Relaxed structures from a DFT study of Me2S adsorbed on bare Cu(111)

They can include metastable forms and reference structures, such as a clean host or a free molecule. Learned potentials proposed many of the starting structures, and made any amorphous part.

A slab (C2Cu64H6S), relaxed in r2SCAN+rVV10 with the first 32 atoms held:
73
Lattice="10.07 0 0 -5.035 8.7209 0 0 0 27" pbc="T T F"
Cu 0 1.454 5
Cu 2.518 1.454 5
Cu 5.035 1.454 5
Cu 7.553 1.454 5
Cu -1.259 3.634 5
Cu 1.259 3.634 5
Cu 3.776 3.634 5
Cu 6.294 3.634 5
Cu -2.518 5.814 5
Cu 0 5.814 5
Cu 2.518 5.814 5
Cu 5.035 5.814 5
Cu -3.776 7.994 5
Cu -1.259 7.994 5
Cu 1.259 7.994 5
Cu 3.776 7.994 5
Cu 1.259 0.727 7.056
Cu 3.776 0.727 7.056
Cu 6.294 0.727 7.056
Cu 8.811 0.727 7.056
Cu 0 2.907 7.056
Cu 2.518 2.907 7.056
Cu 5.035 2.907 7.056
Cu 7.553 2.907 7.056
Cu -1.259 5.087 7.056
Cu 1.259 5.087 7.056
Cu 3.776 5.087 7.056
Cu 6.294 5.087 7.056
Cu -2.518 7.267 7.056
Cu 0 7.267 7.056
Cu 2.518 7.267 7.056
Cu 5.035 7.267 7.056
Cu 2.48 0.019 9.09
Cu 4.997 0.02 9.096
Cu 7.516 0.02 9.099
Cu 10.034 0.018 9.09
Cu 1.221 2.22 9.123
Cu 3.74 2.2 9.091
Cu 6.256 2.202 9.096
Cu 8.775 2.201 9.092
Cu -0.022 4.373 9.125
Cu 2.464 4.375 9.122
Cu 5 4.384 9.089
Cu 7.515 4.384 9.089
Cu -1.297 6.561 9.094
Cu 1.221 6.56 9.098
Cu 3.742 6.562 9.091
Cu 6.257 6.563 9.095
Cu -0.06 1.461 11.103
Cu 2.484 1.46 11.11
Cu 4.991 1.478 11.129
Cu 7.499 1.478 11.129
Cu -1.332 3.655 11.105
Cu 3.753 3.658 11.102
Cu 6.247 3.661 11.132
Cu -2.568 5.841 11.127
Cu 4.992 5.842 11.127
Cu -0.058 5.863 11.118
Cu 2.484 5.862 11.109
Cu -3.822 8.019 11.129
Cu -1.308 8.022 11.133
Cu 1.211 8.027 11.132
Cu 3.731 8.02 11.134
Cu 1.215 3.654 11.273
S 1.125 3.889 13.558
H 0.525 1.576 13.908
H 3.039 2.463 13.928
H -0.879 2.671 13.905
H 3.451 4.195 13.894
C 0.144 2.538 14.257
C 2.735 3.457 14.26
H 0.179 2.603 15.345
H 2.672 3.506 15.348

A slab (C2Cu64H6S), relaxed in r2SCAN+rVV10 with the first 32 atoms held:
73
Lattice="10.07 0 0 -5.035 8.7209 0 0 0 27" pbc="T T F"
Cu 0 1.454 5
Cu 2.518 1.454 5
Cu 5.035 1.454 5
Cu 7.553 1.454 5
Cu -1.259 3.634 5
Cu 1.259 3.634 5
Cu 3.776 3.634 5
Cu 6.294 3.634 5
Cu -2.518 5.814 5
Cu 0 5.814 5
Cu 2.518 5.814 5
Cu 5.035 5.814 5
Cu -3.776 7.994 5
Cu -1.259 7.994 5
Cu 1.259 7.994 5
Cu 3.776 7.994 5
Cu 1.259 0.727 7.056
Cu 3.776 0.727 7.056
Cu 6.294 0.727 7.056
Cu 8.811 0.727 7.056
Cu 0 2.907 7.056
Cu 2.518 2.907 7.056
Cu 5.035 2.907 7.056
Cu 7.553 2.907 7.056
Cu -1.259 5.087 7.056
Cu 1.259 5.087 7.056
Cu 3.776 5.087 7.056
Cu 6.294 5.087 7.056
Cu -2.518 7.267 7.056
Cu 0 7.267 7.056
Cu 2.518 7.267 7.056
Cu 5.035 7.267 7.056
Cu 2.473 0.026 9.077
Cu 5.014 0.014 9.113
Cu 7.503 0.014 9.125
Cu 10.032 0.026 9.09
Cu 1.218 2.201 9.09
Cu 3.74 2.197 9.091
Cu 6.26 2.203 9.102
Cu 8.776 2.2 9.094
Cu -0.037 4.397 9.126
Cu 2.48 4.373 9.083
Cu 4.999 4.381 9.1
Cu 7.516 4.379 9.102
Cu -1.282 6.551 9.112
Cu 1.214 6.567 9.124
Cu 3.747 6.566 9.083
Cu 6.261 6.564 9.091
Cu -0.045 1.48 11.131
Cu 2.465 1.485 11.127
Cu 4.983 1.498 11.126
Cu 7.514 1.496 11.134
Cu -1.315 3.646 11.134
Cu 1.224 3.642 11.121
Cu 3.737 3.651 11.132
Cu 6.245 3.662 11.14
Cu -2.583 5.836 11.125
Cu 2.525 5.81 11.069
Cu 5 5.839 11.133
Cu -3.83 8.023 11.127
Cu -1.352 8.048 11.071
Cu 3.751 8.02 11.122
Cu -0.066 5.801 11.222
Cu 1.238 8.059 11.222
S 0.576 6.913 13.118
H 2.562 5.756 13.697
H -1.412 8.065 13.696
C 1.73 6.144 14.286
C -0.664 7.534 14.285
H 1.226 5.327 14.802
H -1.124 6.69 14.799
H 2.085 6.899 14.988
H -0.185 8.216 14.988

The free adsorbate (C2H6S), relaxed in r2SCAN+rVV10:
9
C2H6S
C -0.575 -1.238 -0.016
S 0.852 -0.406 -0.733
C 0.604 1.224 -0.01
H -1.503 -0.769 -0.342
H -0.559 -2.27 -0.362
H -0.521 -1.229 1.073
H 0.63 1.172 1.079
H -0.345 1.654 -0.335
H 1.417 1.861 -0.353

A slab (C2Cu64H6S), relaxed in rev-vdW-DF2 with the first 32 atoms held:
73
Lattice="10.204 0 0 -5.102 8.8369 0 0 0 27.3591" pbc="T T F"
Cu 0 1.473 5.066
Cu 2.551 1.473 5.066
Cu 5.102 1.473 5.066
Cu 7.653 1.473 5.066
Cu -1.276 3.682 5.066
Cu 1.276 3.682 5.066
Cu 3.826 3.682 5.066
Cu 6.378 3.682 5.066
Cu -2.551 5.891 5.066
Cu 0 5.891 5.066
Cu 2.551 5.891 5.066
Cu 5.102 5.891 5.066
Cu -3.826 8.1 5.066
Cu -1.276 8.1 5.066
Cu 1.276 8.1 5.066
Cu 3.826 8.1 5.066
Cu 1.276 0.737 7.15
Cu 3.826 0.737 7.15
Cu 6.378 0.737 7.15
Cu 8.928 0.737 7.15
Cu 0 2.946 7.15
Cu 2.551 2.946 7.15
Cu 5.102 2.946 7.15
Cu 7.653 2.946 7.15
Cu -1.276 5.155 7.15
Cu 1.276 5.155 7.15
Cu 3.826 5.155 7.15
Cu 6.378 5.155 7.15
Cu -2.551 7.364 7.15
Cu 0 7.364 7.15
Cu 2.552 7.364 7.15
Cu 5.102 7.364 7.15
Cu 2.515 0.018 9.209
Cu 5.067 0.019 9.215
Cu 7.619 0.019 9.216
Cu 10.171 0.015 9.207
Cu 1.242 2.248 9.242
Cu 3.792 2.229 9.214
Cu 6.343 2.23 9.215
Cu 8.895 2.23 9.209
Cu -0.016 4.428 9.243
Cu 2.501 4.429 9.243
Cu 5.068 4.44 9.21
Cu 7.618 4.441 9.207
Cu -1.313 6.647 9.207
Cu 1.241 6.647 9.209
Cu 3.797 6.648 9.208
Cu 6.344 6.647 9.215
Cu -0.055 1.477 11.245
Cu 2.519 5.937 11.247
Cu 2.521 1.474 11.259
Cu 5.066 1.494 11.278
Cu 7.607 1.495 11.278
Cu -1.341 3.705 11.254
Cu 3.81 3.706 11.26
Cu 6.337 3.707 11.281
Cu -2.594 5.916 11.278
Cu -0.053 5.936 11.252
Cu 5.063 5.917 11.279
Cu -3.868 8.122 11.279
Cu -1.318 8.123 11.28
Cu 1.233 8.129 11.278
Cu 3.785 8.124 11.281
Cu 1.228 3.708 11.43
S 1.466 3.589 13.751
H 0.004 1.738 14.094
H -0.915 3.276 14.137
H 0.271 5.673 14.133
H 2.051 5.874 14.1
C 0.006 2.772 14.464
C 1.228 5.246 14.464
H 0.093 2.779 15.559
H 1.269 5.171 15.56

A slab (C2Cu64H6S), relaxed in vdW-DF2 with the first 32 atoms held:
73
Lattice="10.6168 0 0 -5.3084 9.1944 0 0 0 28.4661" pbc="T T F"
Cu 0 1.533 5.271
Cu 2.655 1.533 5.271
Cu 5.308 1.533 5.271
Cu 7.963 1.533 5.271
Cu -1.327 3.831 5.271
Cu 1.327 3.831 5.271
Cu 3.981 3.831 5.271
Cu 6.636 3.831 5.271
Cu -2.655 6.13 5.271
Cu 0 6.13 5.271
Cu 2.655 6.13 5.271
Cu 5.308 6.13 5.271
Cu -3.981 8.428 5.271
Cu -1.327 8.428 5.271
Cu 1.327 8.428 5.271
Cu 3.981 8.428 5.271
Cu 1.327 0.766 7.439
Cu 3.981 0.766 7.439
Cu 6.636 0.766 7.439
Cu 9.289 0.766 7.439
Cu 0 3.065 7.439
Cu 2.655 3.065 7.439
Cu 5.308 3.065 7.439
Cu 7.963 3.065 7.439
Cu -1.327 5.363 7.439
Cu 1.327 5.363 7.439
Cu 3.981 5.363 7.439
Cu 6.636 5.363 7.439
Cu -2.655 7.662 7.439
Cu 0 7.662 7.439
Cu 2.655 7.662 7.439
Cu 5.308 7.662 7.439
Cu 2.628 0.013 9.578
Cu 5.283 0.015 9.585
Cu 7.938 0.015 9.586
Cu 10.595 0.011 9.576
Cu 1.303 2.338 9.626
Cu 3.957 2.313 9.582
Cu 6.611 2.314 9.586
Cu 9.266 2.313 9.578
Cu -0.003 4.6 9.621
Cu 2.609 4.599 9.624
Cu 5.285 4.614 9.577
Cu 7.936 4.616 9.575
Cu -1.356 6.91 9.575
Cu 1.303 6.91 9.577
Cu 3.963 6.911 9.575
Cu 6.612 6.911 9.587
Cu -0.041 1.525 11.708
Cu 2.646 1.522 11.715
Cu 5.289 1.545 11.743
Cu 7.933 1.546 11.741
Cu -1.382 3.845 11.706
Cu 3.988 3.846 11.714
Cu 6.612 3.848 11.745
Cu -2.68 6.146 11.741
Cu 5.288 6.146 11.743
Cu -0.038 6.173 11.71
Cu 2.644 6.171 11.702
Cu -4.006 8.44 11.743
Cu -1.352 8.442 11.745
Cu 1.302 8.449 11.741
Cu 3.958 8.444 11.744
Cu 1.296 3.853 11.935
S 1.471 3.734 14.455
H -0.96 3.848 14.732
H 0.653 6.025 14.738
H -0.332 2.183 14.79
H 2.429 5.915 14.767
C -0.169 3.208 15.122
C 1.504 5.459 15.115
H -0.139 3.248 16.21
H 1.494 5.422 16.205

The free adsorbate (C2H6S), relaxed in rev-vdW-DF2:
9
C2H6S
C 1.37 -0.12 0.07
S -0.018 0.274 1.165
C -1.37 0.129 -0.031
H 1.445 0.609 -0.749
H 2.284 -0.071 0.675
H 1.27 -1.133 -0.343
H -1.425 -0.888 -0.443
H -1.253 0.855 -0.848
H -2.302 0.345 0.505

The free adsorbate (C2H6S), relaxed in vdW-DF2:
9
C2H6S
C 1.394 -0.123 0.066
S -0.018 0.277 1.175
C -1.394 0.13 -0.038
H 1.467 0.602 -0.746
H 2.295 -0.072 0.673
H 1.292 -1.13 -0.342
H -1.446 -0.88 -0.445
H -1.276 0.852 -0.846
H -2.314 0.345 0.503
